Relaxed structures from a DFT study of these cases:
- a 2-atom Ta cluster on bare GaN(10-10)
- a single Ta adatom on bare GaN(10-10)
- a 3-atom Ta cluster on bare GaN(10-10)
- a 4-atom Ta cluster on bare GaN(10-10)
- a 5-atom Ta cluster on bare GaN(10-10)
- a 6-atom Ta cluster on bare GaN(10-10)

They can include metastable forms and reference structures, such as a clean host or a free molecule. Learned potentials proposed many of the starting structures, and made any amorphous part.

A slab (Ga48N48Ta3, net moment 1 μB), relaxed in PBEsol with the first 48 atoms held:
99
Lattice="10.8451 0 0 -4.9375 9.0948 0 0 0 27.6" pbc="T T F"
N 8.517 0.959 2
N 0.464 2.475 2
N 3.256 3.991 2
N 6.048 5.507 2
N -2.005 7.022 2
N 0.787 8.538 2
Ga 1.319 0.9 2.248
Ga 4.111 2.416 2.248
Ga 6.903 3.932 2.248
Ga -1.15 5.448 2.248
Ga 1.642 6.964 2.248
Ga 4.434 8.479 2.248
Ga 6.825 0.746 2.797
Ga -1.228 2.262 2.797
Ga 1.564 3.778 2.797
Ga 4.356 5.293 2.797
Ga -3.697 6.809 2.797
Ga -0.904 8.325 2.797
N 3.105 0.939 2.882
N 5.898 2.455 2.882
N -2.156 3.97 2.882
N 0.637 5.486 2.882
N 3.429 7.002 2.882
N -4.624 8.518 2.882
N 7.118 0.207 4.729
N -0.935 1.723 4.729
N 1.857 3.238 4.729
N 4.649 4.754 4.729
N -3.404 6.27 4.729
N -0.612 7.786 4.729
Ga -0.011 0.02 4.779
Ga 2.781 1.536 4.779
Ga 5.573 3.052 4.779
Ga -2.48 4.567 4.779
Ga 0.312 6.083 4.779
Ga 3.105 7.599 4.779
N 1.699 0.199 5.649
Ga 8.215 1.514 5.622
N 4.491 1.715 5.649
Ga 0.162 3.03 5.622
N 7.284 3.231 5.649
Ga 2.955 4.546 5.622
N -0.77 4.747 5.649
Ga 5.747 6.062 5.622
N 2.023 6.263 5.649
Ga -2.306 7.578 5.622
N 4.815 7.778 5.649
Ga 0.486 9.093 5.622
Ga 1.405 0.762 7.547
N 8.526 0.977 7.465
Ga 4.149 2.271 7.481
N 0.453 2.479 7.532
Ga 7.004 3.821 7.481
N 3.238 3.982 7.473
Ga -1.081 5.3 7.548
N 6.065 5.517 7.473
Ga 1.662 6.818 7.457
N -2.003 7.034 7.532
Ga 4.545 8.383 7.457
N 0.767 8.54 7.465
N 3.436 6.989 8.198
Ga 6.797 0.797 8.332
N 5.875 2.496 8.317
Ga 4.35 5.304 8.345
Ga 1.574 3.803 8.44
Ga 7.122 6.815 8.441
N 3.114 0.978 8.479
Ga 9.576 2.264 8.452
N 8.652 3.985 8.479
N 0.634 5.519 8.452
Ga -0.884 8.361 8.452
N 6.195 8.538 8.452
Ga 3.089 7.628 9.889
N 7.13 0.185 10.069
Ga 5.529 3.134 10.064
N 4.625 4.798 10.172
N 1.908 3.244 10.343
N 7.409 6.231 10.343
Ga 2.826 1.508 10.401
N 9.871 1.672 10.361
Ga 8.365 4.515 10.401
Ga 0.317 6.038 10.355
N -0.548 7.791 10.361
Ga -4.912 9.086 10.355
Ga 0.103 3.131 10.941
Ga -2.358 7.682 10.941
N 2.104 6.369 11.106
N 4.682 7.768 11.106
N 1.718 0.179 11.183
N -0.763 4.72 11.183
N 4.555 1.87 11.252
N 7.119 3.263 11.253
Ga 3.048 4.556 11.344
Ga 5.687 5.989 11.344
Ga 8.261 1.172 11.4
Ga 0.747 8.869 11.399
Ta 3.273 7.289 12.43
Ta 6.014 2.24 12.483
Ta 7.135 0.175 13.572

A slab (Ga48N48Ta3, net moment 1 μB), relaxed in rev-vdW-DF2 with the first 48 atoms held:
99
Lattice="10.8451 0 0 -4.9375 9.0948 0 0 0 27.6" pbc="T T F"
N 8.517 0.959 2
N 0.464 2.475 2
N 3.256 3.991 2
N 6.048 5.507 2
N -2.005 7.022 2
N 0.787 8.538 2
Ga 1.319 0.9 2.248
Ga 4.111 2.416 2.248
Ga 6.903 3.932 2.248
Ga -1.15 5.448 2.248
Ga 1.642 6.964 2.248
Ga 4.434 8.479 2.248
Ga 6.825 0.746 2.797
Ga -1.228 2.262 2.797
Ga 1.564 3.778 2.797
Ga 4.356 5.293 2.797
Ga -3.697 6.809 2.797
Ga -0.904 8.325 2.797
N 3.105 0.939 2.882
N 5.898 2.455 2.882
N -2.156 3.97 2.882
N 0.637 5.486 2.882
N 3.429 7.002 2.882
N -4.624 8.518 2.882
N 7.118 0.207 4.729
N -0.935 1.723 4.729
N 1.857 3.238 4.729
N 4.649 4.754 4.729
N -3.404 6.27 4.729
N -0.612 7.786 4.729
Ga -0.011 0.02 4.779
Ga 2.781 1.536 4.779
Ga 5.573 3.052 4.779
Ga -2.48 4.567 4.779
Ga 0.312 6.083 4.779
Ga 3.105 7.599 4.779
N 1.699 0.199 5.649
Ga 8.215 1.514 5.622
N 4.491 1.715 5.649
Ga 0.162 3.03 5.622
N 7.284 3.231 5.649
Ga 2.955 4.546 5.622
N -0.77 4.747 5.649
Ga 5.747 6.062 5.622
N 2.023 6.263 5.649
Ga -2.306 7.578 5.622
N 4.815 7.778 5.649
Ga 0.486 9.093 5.622
N 8.525 0.977 7.48
Ga 4.15 2.267 7.497
N 0.453 2.48 7.546
Ga 7.007 3.818 7.497
N 3.238 3.983 7.487
N 6.064 5.517 7.487
Ga 1.665 6.814 7.475
N -2.003 7.035 7.546
Ga 4.547 8.379 7.475
N 0.768 8.541 7.48
Ga 1.405 0.759 7.566
Ga -1.078 5.298 7.567
N 3.434 6.992 8.239
N 5.877 2.492 8.348
Ga 6.802 0.789 8.372
Ga 4.352 5.301 8.382
N 3.113 0.976 8.514
Ga 9.579 2.26 8.484
Ga 1.576 3.799 8.473
N 8.654 3.985 8.514
N 0.634 5.52 8.491
Ga 7.124 6.811 8.474
Ga -0.882 8.356 8.484
N 6.194 8.538 8.491
Ga 3.093 7.62 9.948
N 7.129 0.185 10.126
Ga 5.531 3.131 10.101
N 4.624 4.8 10.22
Ga 2.822 1.503 10.45
N 9.868 1.673 10.408
N 1.904 3.243 10.384
Ga 8.37 4.515 10.45
Ga 0.321 6.035 10.411
N 7.412 6.232 10.384
N -0.547 7.794 10.409
Ga -4.913 9.081 10.411
Ga 0.107 3.123 11.029
Ga -2.354 7.675 11.03
N 2.108 6.368 11.187
N 4.68 7.765 11.187
N 1.715 0.182 11.263
N 4.549 1.883 11.314
N 7.112 3.274 11.315
N -0.763 4.724 11.263
Ga 3.059 4.53 11.43
Ga 5.703 5.966 11.43
Ga 8.261 1.181 11.474
Ga 0.741 8.873 11.474
Ta 3.269 7.296 12.517
Ta 6.001 2.264 12.56
Ta 7.128 0.19 13.671

A slab (Ga48N48Ta3, net moment 1 μB), relaxed in PBEsol with the first 48 atoms held:
99
Lattice="10.8451 0 0 -4.9375 9.0948 0 0 0 27.6" pbc="T T F"
N 8.517 0.959 2
N 0.464 2.475 2
N 3.256 3.991 2
N 6.048 5.507 2
N -2.005 7.022 2
N 0.787 8.538 2
Ga 1.319 0.9 2.248
Ga 4.111 2.416 2.248
Ga 6.903 3.932 2.248
Ga -1.15 5.448 2.248
Ga 1.642 6.964 2.248
Ga 4.434 8.479 2.248
Ga 6.825 0.746 2.797
Ga -1.228 2.262 2.797
Ga 1.564 3.778 2.797
Ga 4.356 5.293 2.797
Ga -3.697 6.809 2.797
Ga -0.904 8.325 2.797
N 3.105 0.939 2.882
N 5.898 2.455 2.882
N -2.156 3.97 2.882
N 0.637 5.486 2.882
N 3.429 7.002 2.882
N -4.624 8.518 2.882
N 7.118 0.207 4.729
N -0.935 1.723 4.729
N 1.857 3.238 4.729
N 4.649 4.754 4.729
N -3.404 6.27 4.729
N -0.612 7.786 4.729
Ga -0.011 0.02 4.779
Ga 2.781 1.536 4.779
Ga 5.573 3.052 4.779
Ga -2.48 4.567 4.779
Ga 0.312 6.083 4.779
Ga 3.105 7.599 4.779
N 1.699 0.199 5.649
Ga 8.215 1.514 5.622
N 4.491 1.715 5.649
Ga 0.162 3.03 5.622
N 7.284 3.231 5.649
Ga 2.955 4.546 5.622
N -0.77 4.747 5.649
Ga 5.747 6.062 5.622
N 2.023 6.263 5.649
Ga -2.306 7.578 5.622
N 4.815 7.778 5.649
Ga 0.486 9.093 5.622
Ga 1.407 0.776 7.495
N 8.504 0.956 7.463
Ga 4.194 2.274 7.537
N 0.474 2.484 7.463
Ga 6.962 3.78 7.492
N 3.254 3.992 7.499
Ga -1.055 5.316 7.492
N 6.041 5.495 7.484
Ga 1.716 6.816 7.537
N -1.992 7.022 7.484
Ga 4.49 8.338 7.495
N 0.787 8.54 7.499
Ga -1.24 2.283 8.344
Ga -3.709 6.832 8.321
N -4.625 8.518 8.344
Ga 6.825 0.781 8.39
Ga 1.534 3.797 8.39
N -2.173 4.003 8.371
Ga 4.341 5.319 8.378
Ga -0.917 8.352 8.378
N 3.086 0.961 8.451
N 5.9 2.497 8.469
N 0.599 5.508 8.469
N 3.421 7.031 8.451
N -0.91 1.676 10.096
Ga 0 0 10.181
Ga -2.482 4.572 10.174
N -3.409 6.279 10.24
N 7.1 0.186 10.256
N 1.884 3.241 10.256
N 4.697 4.745 10.308
N -0.63 7.741 10.308
Ga 2.798 1.53 10.381
Ga 5.636 3.021 10.404
Ga 0.304 6.014 10.404
Ga 3.1 7.582 10.381
Ga 5.333 0.134 10.914
Ga 2.89 4.695 10.914
Ga 5.658 6.26 10.924
Ga -2.424 7.76 10.924
N 1.617 0.247 11.226
Ga 8.237 1.43 11.177
N 4.502 1.727 11.192
Ga 0.221 2.966 11.177
N 2.007 6.26 11.192
N 4.82 7.873 11.226
N 7.369 3.284 11.271
N -0.861 4.704 11.271
Ta -1.897 3.494 12.629
Ta -0.642 1.182 12.818
Ta -1.255 2.312 14.877

A slab (Ga48N48Ta3, net moment 1 μB), relaxed in rev-vdW-DF2 with the first 48 atoms held:
99
Lattice="10.8451 0 0 -4.9375 9.0948 0 0 0 27.6" pbc="T T F"
N 8.517 0.959 2
N 0.464 2.475 2
N 3.256 3.991 2
N 6.048 5.507 2
N -2.005 7.022 2
N 0.787 8.538 2
Ga 1.319 0.9 2.248
Ga 4.111 2.416 2.248
Ga 6.903 3.932 2.248
Ga -1.15 5.448 2.248
Ga 1.642 6.964 2.248
Ga 4.434 8.479 2.248
Ga 6.825 0.746 2.797
Ga -1.228 2.262 2.797
Ga 1.564 3.778 2.797
Ga 4.356 5.293 2.797
Ga -3.697 6.809 2.797
Ga -0.904 8.325 2.797
N 3.105 0.939 2.882
N 5.898 2.455 2.882
N -2.156 3.97 2.882
N 0.637 5.486 2.882
N 3.429 7.002 2.882
N -4.624 8.518 2.882
N 7.118 0.207 4.729
N -0.935 1.723 4.729
N 1.857 3.238 4.729
N 4.649 4.754 4.729
N -3.404 6.27 4.729
N -0.612 7.786 4.729
Ga -0.011 0.02 4.779
Ga 2.781 1.536 4.779
Ga 5.573 3.052 4.779
Ga -2.48 4.567 4.779
Ga 0.312 6.083 4.779
Ga 3.105 7.599 4.779
N 1.699 0.199 5.649
Ga 8.215 1.514 5.622
N 4.491 1.715 5.649
Ga 0.162 3.03 5.622
N 7.284 3.231 5.649
Ga 2.955 4.546 5.622
N -0.77 4.747 5.649
Ga 5.747 6.062 5.622
N 2.023 6.263 5.649
Ga -2.306 7.578 5.622
N 4.815 7.778 5.649
Ga 0.486 9.093 5.622
Ga 1.407 0.771 7.518
N 8.506 0.957 7.479
N 0.472 2.483 7.479
Ga 6.962 3.777 7.507
N 3.251 3.99 7.514
Ga -1.052 5.313 7.507
N 6.041 5.497 7.498
N -1.993 7.024 7.498
Ga 4.494 8.334 7.518
N 0.79 8.542 7.514
Ga 4.196 2.271 7.554
Ga 1.718 6.813 7.554
Ga 6.831 0.776 8.428
Ga -1.233 2.27 8.389
Ga 1.535 3.789 8.428
N -2.169 3.995 8.395
Ga 4.341 5.313 8.411
Ga -3.712 6.838 8.353
Ga -0.913 8.349 8.411
N -4.63 8.528 8.395
N 3.089 0.962 8.483
N 5.901 2.495 8.501
N 0.601 5.505 8.501
N 3.418 7.029 8.483
N -0.915 1.686 10.167
Ga -2.481 4.569 10.196
Ga 0 0 10.267
N 7.113 0.19 10.312
N 1.873 3.233 10.311
N 4.691 4.735 10.347
N -3.406 6.275 10.272
N -0.618 7.74 10.347
Ga 2.805 1.521 10.429
Ga 5.635 3.013 10.448
Ga 0.311 6.011 10.448
Ga 3.104 7.571 10.429
Ga 5.348 0.121 11.007
Ga 2.892 4.676 11.007
Ga 5.67 6.233 11.004
Ga -2.408 7.735 11.004
N 1.639 0.232 11.281
Ga 8.255 1.417 11.28
N 4.506 1.725 11.266
Ga 0.222 2.944 11.28
N 7.361 3.302 11.327
N -0.871 4.72 11.327
N 2.007 6.255 11.266
N 4.82 7.847 11.281
Ta -1.94 3.574 12.689
Ta -0.692 1.275 13.059
Ta -1.367 2.517 15.043

A slab (Ga48N48Ta4), relaxed in r2SCAN+rVV10 with the first 48 atoms held:
100
Lattice="10.8451 0 0 -4.9375 9.0948 0 0 0 27.6" pbc="T T F"
N 8.517 0.959 2
N 0.464 2.475 2
N 3.256 3.991 2
N 6.048 5.507 2
N -2.005 7.022 2
N 0.787 8.538 2
Ga 1.319 0.9 2.248
Ga 4.111 2.416 2.248
Ga 6.903 3.932 2.248
Ga -1.15 5.448 2.248
Ga 1.642 6.964 2.248
Ga 4.434 8.479 2.248
Ga 6.825 0.746 2.797
Ga -1.228 2.262 2.797
Ga 1.564 3.778 2.797
Ga 4.356 5.293 2.797
Ga -3.697 6.809 2.797
Ga -0.904 8.325 2.797
N 3.105 0.939 2.882
N 5.898 2.455 2.882
N -2.156 3.97 2.882
N 0.637 5.486 2.882
N 3.429 7.002 2.882
N -4.624 8.518 2.882
N 7.118 0.207 4.729
N -0.935 1.723 4.729
N 1.857 3.238 4.729
N 4.649 4.754 4.729
N -3.404 6.27 4.729
N -0.612 7.786 4.729
Ga -0.011 0.02 4.779
Ga 2.781 1.536 4.779
Ga 5.573 3.052 4.779
Ga -2.48 4.567 4.779
Ga 0.312 6.083 4.779
Ga 3.105 7.599 4.779
N 1.699 0.199 5.649
Ga 8.215 1.514 5.622
N 4.491 1.715 5.649
Ga 0.162 3.03 5.622
N 7.284 3.231 5.649
Ga 2.955 4.546 5.622
N -0.77 4.747 5.649
Ga 5.747 6.062 5.622
N 2.023 6.263 5.649
Ga -2.306 7.578 5.622
N 4.815 7.778 5.649
Ga 0.486 9.093 5.622
Ga 1.413 0.777 7.483
N 8.517 0.956 7.472
Ga 4.16 2.265 7.511
N 0.489 2.498 7.495
Ga 6.972 3.817 7.493
N 3.247 3.989 7.471
Ga -1.038 5.327 7.527
N 6.04 5.52 7.462
Ga 1.696 6.817 7.503
N -1.998 7.022 7.481
Ga 4.498 8.338 7.461
N 0.753 8.524 7.504
Ga 6.783 0.79 8.312
Ga -1.246 2.324 8.307
N 5.879 2.476 8.348
N 6.204 8.52 8.331
N 3.072 0.939 8.441
Ga 1.594 3.829 8.443
N -2.159 4.007 8.368
Ga 4.349 5.298 8.385
Ga -3.693 6.801 8.395
N 3.419 7.032 8.386
N 0.654 5.54 8.498
Ga -0.956 8.307 8.464
Ga -0.005 0.064 10.074
N 4.647 4.672 10.149
N 7.091 0.256 10.209
N 9.897 1.735 10.193
Ga 5.567 2.967 10.244
N -3.358 6.236 10.194
Ga 3.049 7.657 10.152
N 1.913 3.21 10.311
Ga -2.383 4.563 10.276
Ga 2.749 1.443 10.356
N -0.677 7.736 10.39
Ga 0.401 6.09 10.477
Ga 5.314 0.107 10.932
Ga 8.128 1.698 10.888
Ga 0.132 3.154 10.904
N 4.462 1.702 11.127
N 7.265 3.293 11.085
N 1.543 0.192 11.203
N -0.719 4.73 11.167
Ga 5.951 5.632 11.168
N 4.721 7.941 11.206
Ga 3.138 4.291 11.442
N 2.104 6.517 11.38
Ga -2.415 7.468 11.463
Ta 3.827 6.571 12.518
Ta 6.094 8.398 12.629
Ta 6.537 6.138 13.648
Ta 4.785 7.542 14.774

A slab (Ga48N48Ta4, net moment 2 μB), relaxed in r2SCAN+rVV10 with the first 48 atoms held:
100
Lattice="10.8451 0 0 -4.9375 9.0948 0 0 0 27.6" pbc="T T F"
N 8.517 0.959 2
N 0.464 2.475 2
N 3.256 3.991 2
N 6.048 5.507 2
N -2.005 7.022 2
N 0.787 8.538 2
Ga 1.319 0.9 2.248
Ga 4.111 2.416 2.248
Ga 6.903 3.932 2.248
Ga -1.15 5.448 2.248
Ga 1.642 6.964 2.248
Ga 4.434 8.479 2.248
Ga 6.825 0.746 2.797
Ga -1.228 2.262 2.797
Ga 1.564 3.778 2.797
Ga 4.356 5.293 2.797
Ga -3.697 6.809 2.797
Ga -0.904 8.325 2.797
N 3.105 0.939 2.882
N 5.898 2.455 2.882
N -2.156 3.97 2.882
N 0.637 5.486 2.882
N 3.429 7.002 2.882
N -4.624 8.518 2.882
N 7.118 0.207 4.729
N -0.935 1.723 4.729
N 1.857 3.238 4.729
N 4.649 4.754 4.729
N -3.404 6.27 4.729
N -0.612 7.786 4.729
Ga -0.011 0.02 4.779
Ga 2.781 1.536 4.779
Ga 5.573 3.052 4.779
Ga -2.48 4.567 4.779
Ga 0.312 6.083 4.779
Ga 3.105 7.599 4.779
N 1.699 0.199 5.649
Ga 8.215 1.514 5.622
N 4.491 1.715 5.649
Ga 0.162 3.03 5.622
N 7.284 3.231 5.649
Ga 2.955 4.546 5.622
N -0.77 4.747 5.649
Ga 5.747 6.062 5.622
N 2.023 6.263 5.649
Ga -2.306 7.578 5.622
N 4.815 7.778 5.649
Ga 0.486 9.093 5.622
Ga 1.411 0.771 7.517
N 8.525 0.969 7.463
Ga 4.157 2.282 7.476
N 0.458 2.482 7.513
Ga 6.991 3.82 7.476
N 3.255 3.997 7.48
Ga -1.092 5.3 7.517
N 6.044 5.511 7.48
Ga 1.689 6.821 7.47
N -2.007 7.031 7.513
Ga 4.528 8.363 7.47
N 0.774 8.537 7.463
Ga 6.809 0.775 8.345
N 5.883 2.482 8.319
N 3.424 7.01 8.278
Ga 9.576 2.275 8.414
Ga 1.585 3.799 8.42
Ga 4.341 5.322 8.408
N 0.62 5.503 8.401
Ga 7.119 6.804 8.42
Ga -0.893 8.367 8.414
N -4.63 8.541 8.402
N 3.115 0.981 8.451
N 8.649 3.985 8.451
Ga 3.093 7.621 10.039
N 7.126 0.192 10.099
Ga 5.535 3.122 10.055
N 4.633 4.784 10.246
Ga 0.234 6.031 10.25
Ga 0.076 0.057 10.251
N 9.882 1.705 10.308
N 1.915 3.22 10.294
N 7.425 6.211 10.294
N -0.582 7.8 10.307
Ga 2.832 1.499 10.368
Ga 8.368 4.505 10.368
Ga 0.125 3.143 10.907
Ga -2.38 7.671 10.907
N 1.99 6.374 10.988
N 4.739 7.865 10.989
N 1.724 0.183 11.163
N 4.574 1.805 11.232
N 7.162 3.213 11.232
N -0.77 4.717 11.163
Ga 8.251 1.243 11.343
Ga 0.693 8.918 11.342
Ga 3.048 4.447 11.441
Ga 5.782 5.927 11.441
Ta 5.998 2.271 12.492
Ta 2.193 6.591 12.849
Ta 4.445 7.809 12.85
Ta 7.144 0.157 13.613

A slab (Ga48N48Ta4, net moment 2 μB), relaxed in r2SCAN+rVV10 with the first 48 atoms held:
100
Lattice="10.8451 0 0 -4.9375 9.0948 0 0 0 27.6" pbc="T T F"
N 8.517 0.959 2
N 0.464 2.475 2
N 3.256 3.991 2
N 6.048 5.507 2
N -2.005 7.022 2
N 0.787 8.538 2
Ga 1.319 0.9 2.248
Ga 4.111 2.416 2.248
Ga 6.903 3.932 2.248
Ga -1.15 5.448 2.248
Ga 1.642 6.964 2.248
Ga 4.434 8.479 2.248
Ga 6.825 0.746 2.797
Ga -1.228 2.262 2.797
Ga 1.564 3.778 2.797
Ga 4.356 5.293 2.797
Ga -3.697 6.809 2.797
Ga -0.904 8.325 2.797
N 3.105 0.939 2.882
N 5.898 2.455 2.882
N -2.156 3.97 2.882
N 0.637 5.486 2.882
N 3.429 7.002 2.882
N -4.624 8.518 2.882
N 7.118 0.207 4.729
N -0.935 1.723 4.729
N 1.857 3.238 4.729
N 4.649 4.754 4.729
N -3.404 6.27 4.729
N -0.612 7.786 4.729
Ga -0.011 0.02 4.779
Ga 2.781 1.536 4.779
Ga 5.573 3.052 4.779
Ga -2.48 4.567 4.779
Ga 0.312 6.083 4.779
Ga 3.105 7.599 4.779
N 1.699 0.199 5.649
Ga 8.215 1.514 5.622
N 4.491 1.715 5.649
Ga 0.162 3.03 5.622
N 7.284 3.231 5.649
Ga 2.955 4.546 5.622
N -0.77 4.747 5.649
Ga 5.747 6.062 5.622
N 2.023 6.263 5.649
Ga -2.306 7.578 5.622
N 4.815 7.778 5.649
Ga 0.486 9.093 5.622
Ga 1.389 0.762 7.504
N 8.522 0.964 7.491
Ga 4.188 2.282 7.504
N 0.462 2.474 7.465
Ga 6.978 3.789 7.512
N 3.258 3.992 7.465
Ga -1.078 5.305 7.496
N 6.041 5.505 7.491
Ga 1.723 6.825 7.496
N -2.009 7.017 7.479
Ga 4.513 8.339 7.512
N 0.794 8.538 7.479
Ga -0.922 8.357 8.338
Ga 6.809 0.78 8.357
N 3.096 0.957 8.381
Ga -1.215 2.292 8.384
N 5.883 2.48 8.415
Ga 1.551 3.801 8.359
N -2.16 3.998 8.412
Ga 4.324 5.299 8.384
N 0.622 5.513 8.384
Ga 7.128 6.84 8.356
N 3.409 7.021 8.412
N -4.638 8.544 8.415
N 1.867 3.219 10.149
Ga 0.332 6.048 10.243
N -0.599 7.761 10.218
N 7.126 0.178 10.264
Ga 2.791 1.518 10.275
N -0.909 1.707 10.255
Ga 5.59 3.023 10.347
Ga 8.365 4.52 10.299
N 4.647 4.723 10.254
N -3.385 6.248 10.264
Ga 3.145 7.574 10.299
Ga 5.912 9.085 10.347
Ga 5.336 0.129 10.921
Ga 8.159 1.652 10.884
Ga 5.662 6.184 10.884
Ga -2.369 7.722 10.92
N -0.774 4.758 11.14
N 2.016 6.272 11.139
N 1.709 0.219 11.151
N 4.47 1.718 11.151
Ga 0.231 2.984 11.19
N 7.293 3.228 11.153
Ga 2.956 4.463 11.191
N 4.812 7.769 11.153
Ta -0.349 4.719 13.142
Ta 1.818 5.897 13.141
Ta 1.885 3.188 13.344
Ta 1.215 4.427 15.315

A slab (Ga48N48Ta4), relaxed in r2SCAN+rVV10 with the first 48 atoms held:
100
Lattice="10.8451 0 0 -4.9375 9.0948 0 0 0 27.6" pbc="T T F"
N 8.517 0.959 2
N 0.464 2.475 2
N 3.256 3.991 2
N 6.048 5.507 2
N -2.005 7.022 2
N 0.787 8.538 2
Ga 1.319 0.9 2.248
Ga 4.111 2.416 2.248
Ga 6.903 3.932 2.248
Ga -1.15 5.448 2.248
Ga 1.642 6.964 2.248
Ga 4.434 8.479 2.248
Ga 6.825 0.746 2.797
Ga -1.228 2.262 2.797
Ga 1.564 3.778 2.797
Ga 4.356 5.293 2.797
Ga -3.697 6.809 2.797
Ga -0.904 8.325 2.797
N 3.105 0.939 2.882
N 5.898 2.455 2.882
N -2.156 3.97 2.882
N 0.637 5.486 2.882
N 3.429 7.002 2.882
N -4.624 8.518 2.882
N 7.118 0.207 4.729
N -0.935 1.723 4.729
N 1.857 3.238 4.729
N 4.649 4.754 4.729
N -3.404 6.27 4.729
N -0.612 7.786 4.729
Ga -0.011 0.02 4.779
Ga 2.781 1.536 4.779
Ga 5.573 3.052 4.779
Ga -2.48 4.567 4.779
Ga 0.312 6.083 4.779
Ga 3.105 7.599 4.779
N 1.699 0.199 5.649
Ga 8.215 1.514 5.622
N 4.491 1.715 5.649
Ga 0.162 3.03 5.622
N 7.284 3.231 5.649
Ga 2.955 4.546 5.622
N -0.77 4.747 5.649
Ga 5.747 6.062 5.622
N 2.023 6.263 5.649
Ga -2.306 7.578 5.622
N 4.815 7.778 5.649
Ga 0.486 9.093 5.622
Ga 1.382 0.75 7.514
N 8.504 0.965 7.485
Ga 4.167 2.267 7.476
N 0.461 2.477 7.509
Ga 6.997 3.8 7.471
N 3.245 3.986 7.469
Ga -1.071 5.318 7.502
N 6.064 5.51 7.456
Ga 1.699 6.837 7.491
N -2.013 7.031 7.508
Ga 4.517 8.372 7.49
N 0.787 8.548 7.484
N 5.899 2.446 8.305
Ga 4.327 5.375 8.271
N 3.095 0.958 8.409
Ga 9.586 2.253 8.417
Ga 1.558 3.817 8.396
N -2.163 3.988 8.394
N 0.628 5.516 8.413
Ga 7.106 6.829 8.411
N 3.409 7.058 8.351
Ga -0.883 8.343 8.416
N 6.191 8.541 8.44
Ga 6.828 0.732 8.454
Ga 5.589 3.093 10.044
N 4.67 4.795 10.045
Ga -2.398 4.603 10.237
Ga 3.145 7.582 10.215
N 7.116 0.173 10.305
Ga 2.695 1.464 10.256
N 9.88 1.66 10.29
N 1.863 3.22 10.323
Ga 0.35 6.035 10.323
N 7.425 6.244 10.286
N -0.548 7.768 10.29
Ga 5.906 9.051 10.37
Ga 0.054 3.116 10.909
Ga -2.339 7.678 10.904
N 4.38 2.009 11.037
N 7.202 3.334 10.998
N 2.149 6.128 11.032
N 1.712 0.158 11.17
N -0.756 4.733 11.152
N 4.808 7.705 11.18
Ta 3.185 4.563 11.261
Ga 8.238 1.38 11.444
Ga 5.803 5.905 11.391
Ga 0.575 8.973 11.475
Ta 4.66 2.065 12.895
Ta 6.949 3.312 12.876
Ga 4.258 7.211 13.02
Ta 4.77 4.656 13.649

A slab (Ga48N48Ta4, net moment 2 μB), relaxed in PBEsol with the first 48 atoms held:
100
Lattice="10.8451 0 0 -4.9375 9.0948 0 0 0 27.6" pbc="T T F"
N 8.517 0.959 2
N 0.464 2.475 2
N 3.256 3.991 2
N 6.048 5.507 2
N -2.005 7.022 2
N 0.787 8.538 2
Ga 1.319 0.9 2.248
Ga 4.111 2.416 2.248
Ga 6.903 3.932 2.248
Ga -1.15 5.448 2.248
Ga 1.642 6.964 2.248
Ga 4.434 8.479 2.248
Ga 6.825 0.746 2.797
Ga -1.228 2.262 2.797
Ga 1.564 3.778 2.797
Ga 4.356 5.293 2.797
Ga -3.697 6.809 2.797
Ga -0.904 8.325 2.797
N 3.105 0.939 2.882
N 5.898 2.455 2.882
N -2.156 3.97 2.882
N 0.637 5.486 2.882
N 3.429 7.002 2.882
N -4.624 8.518 2.882
N 7.118 0.207 4.729
N -0.935 1.723 4.729
N 1.857 3.238 4.729
N 4.649 4.754 4.729
N -3.404 6.27 4.729
N -0.612 7.786 4.729
Ga -0.011 0.02 4.779
Ga 2.781 1.536 4.779
Ga 5.573 3.052 4.779
Ga -2.48 4.567 4.779
Ga 0.312 6.083 4.779
Ga 3.105 7.599 4.779
N 1.699 0.199 5.649
Ga 8.215 1.514 5.622
N 4.491 1.715 5.649
Ga 0.162 3.03 5.622
N 7.284 3.231 5.649
Ga 2.955 4.546 5.622
N -0.77 4.747 5.649
Ga 5.747 6.062 5.622
N 2.023 6.263 5.649
Ga -2.306 7.578 5.622
N 4.815 7.778 5.649
Ga 0.486 9.093 5.622
Ga 1.411 0.771 7.521
N 8.526 0.97 7.465
Ga 4.156 2.283 7.479
N 0.458 2.482 7.517
Ga 6.99 3.821 7.479
N 3.254 3.998 7.484
Ga -1.092 5.3 7.521
N 6.043 5.512 7.484
Ga 1.688 6.821 7.474
N -2.007 7.032 7.517
Ga 4.529 8.363 7.474
N 0.772 8.536 7.465
Ga 6.809 0.775 8.347
N 5.882 2.482 8.327
N 3.424 7.011 8.283
Ga 9.577 2.275 8.423
Ga 1.586 3.798 8.432
Ga 4.341 5.322 8.42
N 0.62 5.503 8.411
Ga 7.12 6.802 8.432
Ga -0.893 8.366 8.423
N -4.63 8.541 8.412
N 3.115 0.981 8.459
N 8.649 3.985 8.459
Ga 3.093 7.621 10.047
N 7.126 0.192 10.101
Ga 5.53 3.132 10.064
Ga 0.079 0.058 10.263
N 9.877 1.704 10.323
N 1.919 3.22 10.31
N 4.629 4.792 10.263
Ga 0.231 6.028 10.263
N 7.423 6.208 10.31
N -0.578 7.803 10.323
Ga 2.83 1.498 10.374
Ga 8.371 4.505 10.374
Ga 0.125 3.145 10.914
Ga -2.382 7.671 10.914
N 1.993 6.374 11.004
N 4.737 7.864 11.005
N 1.725 0.186 11.184
N 4.576 1.802 11.247
N 7.164 3.208 11.247
N -0.772 4.718 11.184
Ga 8.245 1.235 11.358
Ga 0.704 8.917 11.357
Ga 3.055 4.442 11.488
Ga 5.78 5.92 11.488
Ta 5.992 2.281 12.496
Ta 2.176 6.638 12.854
Ta 4.416 7.853 12.854
Ta 7.125 0.193 13.61
